Relaxed structures from a DFT study of P on O's site in HfZrO4 (P21)

They can include metastable forms and reference structures, such as a clean host or a free molecule. Learned potentials proposed many of the starting structures, and made any amorphous part.

A periodic cell (Hf16O63PZr16, charge +4, net moment 1 μB), relaxed in HSE06:
96
Lattice="-0.0046 0 10.5321 10.0993 0 5.2652 -0.0023 10.1551 5.266" pbc="T T T"
Zr 1.08 2.717 2.549
O 2.866 3.23 3.346
O 0.248 1.284 3.842
O 0.178 6.343 3.857
O 5.449 1.315 4.015
O 0.175 3.848 4.048
O 2.906 0.766 4.492
O 2.844 5.843 4.528
O 8.169 0.572 4.701
Hf 3.898 2.573 5.14
Hf 1.198 0.014 5.444
Hf 1.166 5.123 5.442
Hf 6.345 0.009 5.531
O 2.253 8.542 5.939
O 7.199 3.233 5.984
O 2.214 3.339 5.993
O 4.882 6.321 6.434
O 4.863 1.262 6.511
O 9.904 1.393 6.576
O 4.866 3.8 6.695
O 2.192 0.745 7.241
O 7.225 5.803 7.154
O 2.194 5.908 7.157
O 7.205 0.71 7.266
Zr 1.175 2.593 7.689
Zr 6.241 7.566 7.698
Zr 6.201 2.538 7.78
Zr 1.139 7.612 7.824
Zr 3.849 5.08 8.04
Zr 8.912 0.02 8.143
Zr 8.894 5.117 8.053
Zr 4.185 10.15 8.349
O 7.926 3.263 8.602
O 7.891 8.307 8.571
O 2.877 8.404 8.597
O 2.848 3.25 8.671
O 0.1 1.342 9.004
O 5.199 6.344 9.085
O 0.179 6.369 9.126
O 5.068 1.264 9.189
O 0.173 3.839 9.308
O 5.241 3.825 9.319
O 0.193 8.91 9.334
O 5.32 8.857 9.376
O 2.84 5.815 9.808
O 7.885 5.803 9.806
O 7.889 0.768 9.852
O 2.721 0.581 10.201
Hf 8.856 7.548 10.328
Hf 8.897 2.571 10.37
Hf 3.896 2.657 10.409
Hf 3.861 7.573 10.365
Hf 0.538 0.077 10.51
Hf 6.199 0.019 10.704
Hf 1.159 5.078 10.69
Hf 6.205 5.1 10.694
O 2.146 3.206 11.294
O 7.214 3.277 11.253
O 7.241 8.313 11.255
O 2.229 8.386 11.255
O 9.915 1.284 11.696
O 4.85 6.358 11.736
O 4.778 1.304 11.84
O 9.921 6.396 11.755
O 4.84 3.843 11.912
O 9.902 3.845 11.919
O 4.909 8.893 11.939
O 9.875 8.924 11.918
O 2.149 5.769 12.441
O 7.216 5.784 12.442
O 7.141 0.739 12.496
Zr 6.219 2.611 12.998
Zr 1.187 7.6 12.973
Zr 6.274 7.607 12.993
Zr 3.903 10.086 13.24
Zr 3.834 5.072 13.318
Zr 8.909 5.104 13.322
O 7.897 3.275 13.904
O 2.882 8.333 13.88
O 7.949 8.342 13.884
O 5.237 6.335 14.36
O 0.097 8.82 14.482
O 5.198 3.825 14.573
O 5.267 8.885 14.567
O 7.909 5.814 15.087
Hf 3.986 7.52 15.527
Hf 8.882 2.635 15.626
Hf 8.907 7.626 15.641
Hf 6.239 5.042 15.952
O 7.247 8.421 16.514
P 2.727 9.992 16.874
O 9.919 6.377 16.997
O 9.868 3.88 17.187
O 4.846 8.886 17.183
O 9.939 8.904 17.174
Zr 8.836 10.12 18.46

A periodic cell (Hf16O63PZr16, charge +3), relaxed in HSE06:
96
Lattice="-0.0046 0 10.5321 10.0993 0 5.2652 -0.0023 10.1551 5.266" pbc="T T T"
Zr 1.074 2.685 2.524
O 2.853 3.238 3.341
O 0.243 1.28 3.835
O 0.175 6.339 3.857
O 5.449 1.32 3.999
O 0.177 3.838 4.043
O 2.918 0.756 4.474
O 2.839 5.861 4.541
O 8.129 0.585 4.68
Hf 3.892 2.559 5.124
Hf 1.217 0.014 5.429
Hf 1.169 5.117 5.437
Hf 6.33 0.008 5.529
O 7.185 3.235 5.974
O 2.211 3.33 5.985
O 2.263 8.554 5.994
O 4.874 6.319 6.446
O 4.851 1.263 6.507
O 9.809 1.41 6.566
O 4.859 3.801 6.691
O 2.192 0.743 7.239
O 7.225 5.783 7.152
O 2.188 5.894 7.164
O 7.185 0.698 7.272
Zr 1.175 2.589 7.691
Zr 6.262 7.555 7.713
Zr 6.194 2.537 7.774
Zr 1.154 7.631 7.797
Zr 3.848 5.077 8.044
Zr 8.905 0.023 8.133
Zr 8.897 5.112 8.057
Zr 4.222 10.123 8.295
O 7.925 3.257 8.596
O 7.908 8.307 8.579
O 2.885 8.386 8.606
O 2.852 3.242 8.664
O 0.081 1.355 8.998
O 5.202 6.333 9.093
O 0.188 6.375 9.118
O 5.088 1.266 9.175
O 0.173 3.846 9.307
O 5.238 3.815 9.321
O 0.201 8.912 9.318
O 5.33 8.838 9.397
O 2.847 5.808 9.817
O 7.881 5.807 9.806
O 7.896 0.768 9.85
O 2.724 0.618 10.21
Hf 8.862 7.563 10.333
Hf 3.889 2.628 10.408
Hf 8.899 2.568 10.368
Hf 3.861 7.58 10.367
Hf 0.538 0.093 10.533
Hf 6.214 0.009 10.72
Hf 1.161 5.083 10.69
Hf 6.2 5.1 10.696
O 7.22 3.29 11.246
O 2.14 3.207 11.29
O 7.228 8.305 11.256
O 2.232 8.385 11.259
O 9.93 1.284 11.684
O 4.848 6.36 11.745
O 9.923 6.39 11.749
O 4.85 1.318 11.82
O 4.83 3.845 11.915
O 9.903 3.843 11.92
O 9.833 8.912 11.906
O 4.899 8.896 11.966
O 2.151 5.775 12.445
O 7.211 5.787 12.447
O 7.176 0.752 12.493
Zr 6.216 2.612 12.989
Zr 1.189 7.609 12.984
Zr 6.263 7.609 13.006
Zr 3.834 5.087 13.33
Zr 8.912 5.111 13.321
Zr 3.893 10.095 13.275
O 7.895 3.292 13.889
O 2.88 8.337 13.894
O 7.942 8.343 13.887
O 5.225 6.349 14.379
O 0.112 8.821 14.482
O 5.19 3.829 14.571
O 5.257 8.888 14.599
O 7.91 5.817 15.087
Hf 8.862 2.642 15.611
Hf 3.956 7.567 15.582
Hf 8.925 7.629 15.635
Hf 6.226 5.054 15.948
O 7.292 8.419 16.523
O 9.919 6.377 17
P 2.571 10.105 16.979
O 9.872 3.883 17.185
O 4.946 8.861 17.233
O 9.956 8.907 17.169
Zr 8.853 10.119 18.465

A periodic cell (Hf16O63PZr16, charge +2, net moment 1 μB), relaxed in HSE06:
96
Lattice="-0.0046 0 10.5321 10.0993 0 5.2652 -0.0023 10.1551 5.266" pbc="T T T"
Zr 1.138 2.876 2.444
P 1.818 0.525 2.833
O 2.879 3.304 3.391
O 0.282 1.276 3.842
O 5.229 1.288 3.92
O 0.168 6.363 3.877
O 0.147 3.868 4.055
O 2.675 0.59 4.299
O 2.847 5.84 4.544
O 7.933 0.705 4.587
Hf 3.909 2.616 5.126
Hf 6.245 0.014 5.494
Hf 1.179 5.113 5.462
O 7.194 3.231 5.946
O 2.182 3.272 5.966
O 2.197 8.413 5.965
O 4.812 1.269 6.473
O 10.027 1.323 6.475
O 4.869 6.326 6.462
O 4.845 3.813 6.652
O 2.183 0.725 7.149
O 7.233 0.733 7.209
O 2.179 5.837 7.18
O 7.217 5.765 7.156
Zr 1.171 2.56 7.727
Zr 6.223 2.563 7.734
Zr 6.293 7.535 7.722
Zr 1.224 7.718 7.734
Zr 4.238 10.022 8.032
Zr 3.852 5.103 8.065
Zr 8.891 5.129 8.078
O 2.87 3.254 8.604
O 7.929 3.26 8.598
O 3.031 8.208 8.571
O 7.944 8.295 8.598
O 0.157 1.262 9.086
O 5.218 1.268 9.121
O 5.244 6.332 9.128
O 0.199 6.368 9.098
O 0.189 3.813 9.291
O 5.235 3.802 9.309
O 5.334 8.865 9.339
O 0.139 8.872 9.374
O 7.961 0.756 9.823
O 2.875 5.791 9.843
O 7.882 5.805 9.819
O 2.811 0.744 9.909
Hf 3.855 2.547 10.36
Hf 8.892 2.581 10.373
Hf 3.873 7.595 10.364
Hf 8.889 7.6 10.383
Hf 1.141 5.128 10.638
Hf 6.195 5.077 10.701
Hf 1.067 10.081 10.855
O 2.172 3.306 11.242
O 7.226 3.262 11.243
O 2.177 8.321 11.248
O 7.209 8.347 11.247
O 4.844 1.237 11.74
O 9.85 1.278 11.756
O 4.84 6.341 11.753
O 9.918 6.37 11.756
O 4.855 3.796 11.939
O 9.915 3.822 11.926
O 9.842 8.887 11.883
O 4.852 8.901 11.953
O 7.216 5.796 12.442
O 7.145 0.689 12.484
O 2.108 5.724 12.475
Zr 6.226 2.561 12.998
Zr 1.181 7.576 13.022
Zr 6.22 7.616 12.995
Zr 8.854 0 13.336
Zr 3.861 5.093 13.326
Zr 8.927 5.104 13.307
Zr 8.917 10.139 13.314
Zr 3.865 10.152 13.351
O 7.92 3.249 13.864
O 2.856 8.35 13.881
O 7.903 8.366 13.864
O 5.221 6.352 14.383
O 5.231 3.824 14.572
O 0.157 8.88 14.572
O 5.221 8.89 14.584
O 7.91 5.807 15.066
Hf 8.912 2.551 15.612
Hf 3.866 7.601 15.623
Hf 8.903 7.588 15.614
Hf 6.223 5.071 15.937
Hf 1.07 10.107 15.859
Hf 6.265 10.146 15.915
O 7.28 8.366 16.502
O 9.904 6.386 17.008
O 9.802 3.901 17.121
O 4.966 8.815 17.158
O 9.918 8.888 17.262

A periodic cell (Hf16O63PZr16, charge +1), relaxed in HSE06:
96
Lattice="-0.0046 0 10.5321 10.0993 0 5.2652 -0.0023 10.1551 5.266" pbc="T T T"
P 1.744 0.354 2.448
Zr 1.16 2.828 2.387
O 2.868 3.266 3.371
O 0.662 1.083 3.576
O 5.336 1.301 3.935
O 0.153 6.317 3.865
O 0.153 3.764 4.062
O 7.919 0.691 4.556
O 2.834 5.836 4.559
O 3.048 0.641 4.731
Hf 3.878 2.54 5.141
Hf 6.248 0.016 5.503
Hf 1.163 5.088 5.454
O 2.155 8.384 5.924
O 2.185 3.282 5.98
O 7.194 3.258 5.964
O 9.824 1.357 6.423
O 4.857 6.359 6.474
O 4.87 1.303 6.557
O 4.853 3.835 6.68
O 7.212 0.707 7.225
O 2.164 5.817 7.181
O 7.207 5.795 7.168
O 2.162 0.69 7.255
Zr 1.174 2.551 7.708
Zr 6.199 2.569 7.748
Zr 6.237 7.579 7.724
Zr 1.216 7.725 7.7
Zr 3.87 0.001 8.113
Zr 3.837 5.098 8.073
Zr 8.872 5.103 8.067
Zr 4.122 10.096 8.191
O 2.876 3.234 8.6
O 7.93 3.248 8.599
O 3.021 8.149 8.601
O 7.918 8.311 8.586
O 0.106 1.272 9.027
O 5.247 6.336 9.14
O 0.199 6.386 9.107
O 5.234 1.273 9.183
O 0.179 3.823 9.292
O 5.228 3.804 9.325
O 0.164 8.889 9.339
O 5.313 8.867 9.366
O 8.028 0.767 9.792
O 7.88 5.773 9.827
O 2.797 0.739 9.929
O 2.89 5.756 9.865
Hf 3.852 2.537 10.377
Hf 8.831 2.605 10.416
Hf 3.884 7.587 10.381
Hf 8.869 7.586 10.359
Hf 1.001 0.005 10.578
Hf 1.131 5.143 10.641
Hf 6.258 0.019 10.695
Hf 6.172 5.1 10.71
Hf 1.269 10.096 10.757
O 2.157 3.3 11.205
O 7.191 3.298 11.243
O 2.181 8.273 11.249
O 7.175 8.313 11.235
O 9.987 1.3 11.584
O 9.913 6.362 11.749
O 4.835 1.259 11.807
O 4.826 6.346 11.783
O 9.752 8.854 11.822
O 4.831 3.816 11.944
O 9.885 3.826 11.942
O 4.848 8.908 11.979
O 7.241 0.791 12.415
O 2.094 5.705 12.486
O 7.204 5.807 12.451
Zr 6.194 2.589 13.014
Zr 1.165 7.587 13.022
Zr 6.208 7.622 13.013
Zr 8.92 5.131 13.322
Zr 8.905 10.117 13.264
Zr 3.842 5.094 13.355
O 7.886 3.302 13.854
O 2.873 8.326 13.869
O 7.905 8.361 13.863
O 5.211 6.358 14.402
O 0.144 8.846 14.539
O 5.206 3.825 14.585
O 5.224 8.899 14.622
O 7.903 5.836 15.086
Hf 8.865 2.569 15.581
Hf 3.848 7.626 15.642
Hf 8.926 7.636 15.625
Hf 6.206 5.083 15.949
O 7.28 8.413 16.519
O 9.892 6.402 17.009
O 9.834 3.915 17.133
O 4.927 8.892 17.221
O 9.955 8.911 17.221
Zr 8.869 10.125 18.545

A periodic cell (Hf16O63PZr16, net moment 1 μB), relaxed in HSE06:
96
Lattice="-0.0046 0 10.5321 10.0993 0 5.2652 -0.0023 10.1551 5.266" pbc="T T T"
P 1.988 0.378 2.252
Zr 1.115 2.753 2.47
O 2.857 3.284 3.371
O 0.2 1.351 3.873
O 0.178 6.374 3.859
O 5.364 1.314 3.956
O 0.157 3.88 4.06
O 7.949 0.685 4.566
O 2.869 5.803 4.553
O 2.981 0.678 4.654
Hf 3.874 2.542 5.118
Hf 1.203 0.025 5.44
Hf 6.277 0.017 5.519
Hf 1.176 5.127 5.455
O 2.103 8.252 5.841
O 7.194 3.247 5.953
O 2.176 3.276 5.973
O 9.847 1.351 6.438
O 4.862 1.287 6.535
O 4.863 6.338 6.459
O 4.856 3.82 6.682
O 2.149 0.715 7.219
O 7.231 0.721 7.228
O 2.17 5.803 7.196
O 7.212 5.772 7.164
Zr 1.17 2.571 7.718
Zr 6.264 7.554 7.715
Zr 1.246 7.746 7.681
Zr 6.21 2.558 7.756
Zr 8.978 0.039 8.039
Zr 3.859 0.003 8.08
Zr 3.85 5.092 8.075
Zr 8.903 5.128 8.072
Zr 4.237 10.085 8.172
O 2.87 3.24 8.615
O 7.929 3.273 8.593
O 3.04 8.14 8.587
O 7.934 8.299 8.57
O 0.13 1.295 9.065
O 5.255 6.317 9.126
O 0.216 6.403 9.106
O 5.205 1.268 9.154
O 0.185 3.837 9.298
O 5.224 3.79 9.332
O 0.192 8.929 9.302
O 5.347 8.838 9.389
O 7.925 0.752 9.821
O 7.894 5.801 9.824
O 2.8 0.722 9.889
O 2.896 5.747 9.871
Hf 3.836 2.529 10.387
Hf 8.916 2.567 10.358
Hf 3.878 7.587 10.381
Hf 8.894 7.613 10.353
Hf 6.243 0.002 10.675
Hf 1.147 5.124 10.666
Hf 6.204 5.074 10.701
O 2.149 3.286 11.25
O 7.217 3.266 11.231
O 2.18 8.338 11.209
O 7.202 8.314 11.239
O 9.902 1.295 11.726
O 4.861 1.262 11.78
O 4.857 6.339 11.759
O 9.911 6.381 11.752
O 9.781 8.9 11.822
O 4.842 3.807 11.941
O 9.906 3.84 11.93
O 4.866 8.901 11.973
O 7.18 0.717 12.465
O 2.129 5.775 12.462
O 7.218 5.789 12.452
Zr 6.231 2.587 12.989
Zr 1.17 7.627 12.971
Zr 6.238 7.623 13.008
Zr 8.881 0.002 13.274
Zr 3.849 5.089 13.335
Zr 8.941 5.136 13.318
O 2.879 8.325 13.839
O 7.915 3.285 13.853
O 7.93 8.366 13.858
O 5.223 6.354 14.383
O 0.142 8.873 14.489
O 5.215 3.823 14.573
O 5.224 8.892 14.599
O 7.916 5.827 15.08
Hf 8.885 2.574 15.601
Hf 3.856 7.606 15.619
Hf 8.937 7.649 15.596
Hf 0.999 10.147 15.807
Hf 6.214 5.071 15.941
O 7.265 8.365 16.495
O 9.897 6.4 17.001
O 9.839 3.901 17.153
O 4.925 8.855 17.206
O 9.931 8.924 17.166

A periodic cell (Hf16O63PZr16, charge -1), relaxed in HSE06:
96
Lattice="-0.0046 0 10.5321 10.0993 0 5.2652 -0.0023 10.1551 5.266" pbc="T T T"
P 1.899 0.304 2.257
Zr 1.128 2.684 2.493
O 2.871 3.258 3.366
O 5.347 1.311 3.938
O 0.185 6.379 3.856
O 0.123 1.401 3.951
O 0.165 3.888 4.068
O 7.941 0.7 4.551
O 2.883 5.781 4.554
O 3.028 0.689 4.734
Hf 3.883 2.54 5.127
Hf 1.209 0.043 5.397
Hf 6.276 0.018 5.5
Hf 1.179 5.135 5.458
O 2.083 8.182 5.811
O 2.178 3.277 5.972
O 7.207 3.257 5.96
O 9.846 1.351 6.425
O 4.891 1.294 6.54
O 4.862 6.34 6.46
O 4.869 3.82 6.697
O 2.138 0.713 7.213
O 7.256 0.718 7.212
O 2.166 5.787 7.205
O 7.219 5.788 7.17
Zr 1.172 2.567 7.717
Zr 6.247 7.576 7.718
Zr 1.235 7.761 7.679
Zr 6.231 2.547 7.763
Zr 9.032 0.047 8.036
Zr 3.864 0.013 8.058
Zr 3.849 5.094 8.08
Zr 8.915 5.124 8.075
Zr 4.15 10.096 8.152
O 2.871 3.244 8.613
O 7.928 3.289 8.604
O 3.046 8.106 8.577
O 7.925 8.31 8.569
O 0.138 1.303 9.073
O 5.213 1.272 9.145
O 5.261 6.319 9.127
O 0.216 6.403 9.112
O 0.188 3.84 9.305
O 5.222 3.791 9.343
O 0.153 8.916 9.331
O 5.325 8.852 9.369
O 2.826 0.732 9.818
O 7.899 0.761 9.816
O 7.902 5.797 9.831
O 2.902 5.739 9.88
Hf 8.901 7.62 10.345
Hf 3.837 2.528 10.386
Hf 8.912 2.578 10.378
Hf 3.882 7.589 10.377
Hf 6.238 0.009 10.672
Hf 1.154 5.115 10.682
Hf 6.208 5.075 10.706
O 7.198 3.273 11.24
O 2.177 8.343 11.192
O 7.191 8.306 11.22
O 2.157 3.286 11.254
O 9.898 1.298 11.747
O 4.863 1.268 11.769
O 4.858 6.34 11.758
O 9.905 6.378 11.754
O 9.762 8.888 11.803
O 9.908 3.843 11.938
O 4.84 3.808 11.951
O 4.867 8.901 11.958
O 7.188 0.722 12.458
O 2.142 5.791 12.464
O 7.22 5.792 12.458
Zr 6.228 2.579 12.998
Zr 1.167 7.643 12.961
Zr 6.245 7.631 13.002
Zr 8.894 0.013 13.274
Zr 3.852 5.084 13.334
Zr 8.945 5.141 13.325
O 2.881 8.33 13.83
O 7.918 3.286 13.851
O 7.929 8.356 13.854
O 5.226 6.357 14.381
O 0.144 8.874 14.476
O 5.225 3.827 14.581
O 5.224 8.898 14.586
O 7.915 5.819 15.085
Hf 8.895 2.575 15.605
Hf 3.86 7.603 15.611
Hf 8.924 7.646 15.605
Hf 1.069 10.147 15.795
Hf 6.218 5.073 15.954
O 7.248 8.365 16.493
O 9.901 6.396 17.005
O 9.855 3.887 17.171
O 4.9 8.859 17.196
O 9.927 8.928 17.161

A periodic cell (Hf16O63PZr16, charge +5), relaxed in DD-RSH-CAM:
96
Lattice="-0.0046 0 10.5321 10.0993 0 5.2652 -0.0023 10.1551 5.266" pbc="T T T"
O 2.082 0.882 1.656
Zr 1.293 2.793 2.46
O 0.247 1.058 3.244
O 2.893 3.355 3.397
O 0.072 6.206 3.825
O 5.221 1.283 3.874
O 0.182 3.681 4.037
O 2.735 0.756 4.416
Hf 3.85 2.541 5.131
Hf 6.275 0.038 5.435
Hf 1.138 5.098 5.41
O 2.186 3.333 5.966
O 7.252 3.35 5.986
O 2.197 8.373 6.094
O 4.873 1.263 6.456
O 4.849 6.35 6.466
O 4.851 3.812 6.671
O 2.236 0.791 7.146
O 7.255 0.9 7.114
O 2.222 5.783 7.088
O 7.236 5.862 7.14
Zr 1.182 2.569 7.677
Zr 6.211 2.598 7.72
Zr 6.201 7.595 7.738
P 1.08 10.104 7.704
Zr 3.95 0.064 8.032
Zr 8.843 4.979 7.989
Zr 3.877 5.06 8.049
Zr 1.435 7.42 7.971
Zr 4.003 10.131 8.138
O 7.869 3.284 8.649
O 2.818 3.354 8.63
O 3.058 8.329 8.664
O 7.777 8.409 8.711
O 0.17 1.197 9.085
O 5.299 1.288 9.108
O 0.118 6.338 9.138
O 5.188 6.346 9.148
O 0.157 3.802 9.246
O 5.197 3.833 9.308
O 5.274 8.93 9.367
O 2.946 0.877 9.694
O 7.82 5.799 9.736
O 2.679 6.008 9.66
O 7.899 0.745 9.772
Hf 3.888 2.569 10.335
Hf 8.774 7.468 10.318
Hf 8.82 2.556 10.402
Hf 3.912 7.619 10.391
Hf 1.158 5.055 10.623
Hf 6.178 5.053 10.693
Hf 1.229 10.024 10.84
O 7.221 3.314 11.263
O 2.251 3.37 11.253
O 2.25 8.33 11.359
O 7.502 8.607 11.506
O 9.968 1.27 11.592
O 4.833 6.321 11.749
O 4.821 1.272 11.772
O 9.972 6.574 11.772
O 9.88 3.888 11.904
O 10.064 9.848 11.854
O 4.878 3.814 11.953
O 4.938 8.867 11.956
O 7.264 5.918 12.333
O 7.242 0.809 12.41
O 2.159 5.744 12.407
Zr 6.185 2.554 12.998
Zr 6.144 7.541 13.013
Zr 1.149 7.464 13.051
Zr 3.868 5.085 13.327
Zr 8.899 5.159 13.293
Zr 8.478 9.901 13.373
O 7.865 3.361 13.851
O 7.731 8.23 14.051
O 2.594 8.647 14.07
O 5.166 6.353 14.386
O 5.197 3.813 14.6
O 0.027 8.704 14.601
O 5.127 8.894 14.608
O 10.084 8.887 14.726
O 7.885 0.833 15.038
O 2.726 5.983 14.966
O 7.866 5.795 15.05
Hf 8.803 2.613 15.447
Hf 1.436 9.854 15.421
Hf 8.862 7.546 15.742
Hf 3.848 7.593 15.677
Hf 6.206 5.071 15.944
Hf 6.185 10.153 16.008
O 7.266 8.443 16.614
O 9.913 6.249 17.002
O 9.88 3.621 17.135
O 4.883 8.895 17.238
O 9.962 8.817 17.327
Zr 8.834 10.09 18.582

A periodic cell (Hf16O63PZr16, charge +4, net moment 1 μB), relaxed in DD-RSH-CAM:
96
Lattice="-0.0046 0 10.5321 10.0993 0 5.2652 -0.0023 10.1551 5.266" pbc="T T T"
Zr 1.078 2.709 2.557
O 2.844 3.262 3.367
O 0.228 1.274 3.826
O 0.159 6.329 3.832
O 5.442 1.307 4.002
O 0.165 3.834 4.06
O 2.895 0.781 4.481
O 8.149 0.596 4.683
Hf 3.895 2.563 5.146
Hf 1.205 0.001 5.442
Hf 1.17 5.112 5.438
Hf 6.348 0 5.529
O 2.268 8.564 5.943
O 7.214 3.254 6.005
O 2.233 3.36 6.015
O 4.899 6.311 6.411
O 4.88 1.256 6.499
O 9.917 1.392 6.553
O 4.877 3.792 6.71
O 7.247 5.828 7.133
O 2.215 5.936 7.136
O 2.212 0.768 7.228
O 7.223 0.733 7.251
Zr 1.181 2.581 7.69
Zr 6.241 7.555 7.703
Zr 6.201 2.529 7.786
Zr 1.137 7.596 7.831
Zr 3.841 5.067 8.033
Zr 8.886 5.102 8.047
Zr 8.904 0.012 8.139
Zr 4.188 10.128 8.364
O 7.906 3.284 8.619
O 7.865 8.333 8.587
O 2.855 8.415 8.605
O 2.83 3.266 8.687
O 0.1 1.326 8.993
O 5.178 6.334 9.06
O 0.161 6.358 9.105
O 5.054 1.26 9.172
O 0.154 3.831 9.325
O 5.225 3.82 9.334
O 0.179 8.903 9.346
O 5.298 8.845 9.405
O 7.87 0.784 9.836
O 2.822 5.826 9.789
O 7.862 5.824 9.78
O 2.711 0.593 10.216
Hf 8.851 7.537 10.329
Hf 3.896 2.645 10.414
Hf 8.892 2.556 10.373
Hf 3.852 7.555 10.366
Hf 0.538 0.066 10.502
Hf 6.203 0.005 10.71
Hf 1.165 5.066 10.69
Hf 6.212 5.086 10.691
O 2.162 3.223 11.315
O 7.231 3.297 11.27
O 7.263 8.332 11.274
O 2.247 8.405 11.27
O 9.934 1.28 11.684
O 4.871 6.349 11.714
O 9.934 6.39 11.735
O 4.8 1.296 11.83
O 4.85 3.83 11.925
O 9.917 3.839 11.934
O 9.897 8.924 11.936
O 4.929 8.883 11.966
O 2.175 5.799 12.42
O 7.241 5.81 12.42
O 7.168 0.767 12.478
Zr 6.224 2.599 13.001
Zr 1.191 7.591 12.976
Zr 6.282 7.596 12.996
Zr 3.904 10.074 13.233
Zr 3.827 5.059 13.313
Zr 8.903 5.089 13.317
O 7.877 3.296 13.918
O 2.863 8.355 13.891
O 7.93 8.367 13.899
O 5.216 6.328 14.336
O 0.074 8.807 14.495
O 5.184 3.818 14.585
O 5.249 8.878 14.587
O 2.82 5.859 15.04
O 7.888 5.836 15.062
Hf 3.981 7.504 15.523
Hf 8.87 2.624 15.628
Hf 8.903 7.616 15.642
Hf 6.245 5.03 15.946
O 7.272 8.441 16.535
P 2.732 10.003 16.868
O 9.937 6.373 16.976
O 9.885 3.875 17.208
O 4.871 8.874 17.212
O 9.956 8.898 17.19
Zr 8.83 10.103 18.459

A periodic cell (Hf16O63PZr16, charge +3), relaxed in DD-RSH-CAM:
96
Lattice="-0.0046 0 10.5321 10.0993 0 5.2652 -0.0023 10.1551 5.266" pbc="T T T"
Zr 1.075 2.68 2.531
O 2.831 3.27 3.361
O 0.223 1.271 3.818
O 0.157 6.325 3.834
O 5.44 1.312 3.984
O 0.164 3.824 4.055
O 2.902 0.772 4.468
O 2.821 5.875 4.523
O 8.109 0.608 4.661
Hf 3.887 2.549 5.127
Hf 1.221 0.002 5.43
Hf 1.172 5.104 5.434
O 2.23 3.349 6.007
O 7.202 3.256 5.994
O 2.28 8.563 6.001
O 4.892 6.313 6.423
O 4.869 1.258 6.492
O 9.825 1.407 6.551
O 4.872 3.794 6.707
O 7.248 5.81 7.13
O 2.21 5.921 7.144
O 2.212 0.766 7.229
O 7.2 0.722 7.256
Zr 1.18 2.577 7.693
Zr 6.263 7.543 7.721
Zr 6.194 2.529 7.78
Zr 1.148 7.614 7.803
Zr 3.842 5.064 8.037
Zr 8.896 0.016 8.126
Zr 8.89 5.098 8.051
Zr 4.217 10.11 8.307
O 7.905 3.281 8.612
O 7.881 8.336 8.594
O 2.861 8.397 8.616
O 2.832 3.259 8.681
O 0.082 1.339 8.985
O 5.182 6.323 9.069
O 0.169 6.363 9.097
O 5.073 1.262 9.156
O 0.153 3.839 9.326
O 5.221 3.81 9.337
O 0.187 8.908 9.331
O 5.302 8.831 9.423
O 7.877 0.783 9.834
O 2.829 5.818 9.799
O 7.858 5.83 9.779
O 2.721 0.618 10.223
Hf 8.856 7.553 10.334
Hf 3.889 2.613 10.413
Hf 8.893 2.552 10.37
Hf 3.853 7.561 10.368
Hf 0.542 0.088 10.531
Hf 1.165 5.069 10.692
Hf 6.207 5.087 10.691
Hf 6.332 10.153 10.792
O 2.156 3.22 11.307
O 7.237 3.309 11.262
O 7.248 8.326 11.274
O 2.249 8.403 11.273
O 9.951 1.281 11.67
O 4.869 6.352 11.724
O 9.936 6.383 11.726
O 4.875 1.313 11.809
O 4.841 3.835 11.928
O 9.918 3.835 11.936
O 9.85 8.909 11.921
O 4.918 8.888 11.993
O 2.176 5.805 12.426
O 7.237 5.814 12.425
O 7.205 0.781 12.474
Zr 6.221 2.601 12.991
Zr 1.19 7.601 12.988
Zr 6.271 7.597 13.008
Zr 3.827 5.074 13.325
Zr 8.908 5.098 13.314
Zr 3.893 10.083 13.269
O 7.875 3.313 13.906
O 2.863 8.356 13.904
O 7.922 8.37 13.903
O 5.209 6.339 14.353
O 0.092 8.811 14.497
O 5.176 3.823 14.583
O 5.24 8.882 14.619
O 7.89 5.838 15.063
Hf 8.854 2.625 15.614
Hf 3.953 7.548 15.573
Hf 8.921 7.618 15.634
Hf 6.232 5.042 15.943
Hf 6.216 10.151 15.99
O 7.315 8.44 16.544
O 9.938 6.375 16.978
P 2.587 10.101 16.972
O 9.89 3.879 17.209
O 9.971 8.9 17.185
O 4.966 8.855 17.261
Zr 8.848 10.105 18.463
